Relaxed surfaces of GeS2 (P-4m2)

Miller indices refer to the conventional cell with roughly a = 3.5 Å, c = 5.5 Å. A slab's termination, or an adsorbate's site, needn't be the most stable one. Unless it was free, the lattice is the bulk crystal's, which may come from another functional.

A (001) slab (3 Ge and 6 S atoms), relaxed in r2SCAN+rVV10:
9
Lattice="3.4676 0 0 0 3.4676 0 0 0 27.9716" pbc="T T F"
S 1.734 0 6.95
Ge 0 0 8.357
S 0 1.734 9.766
S 1.734 0 12.577
Ge 0 0 13.986
S 0 1.734 15.395
S 1.734 0 18.206
Ge 0 0 19.615
S 0 1.734 21.022
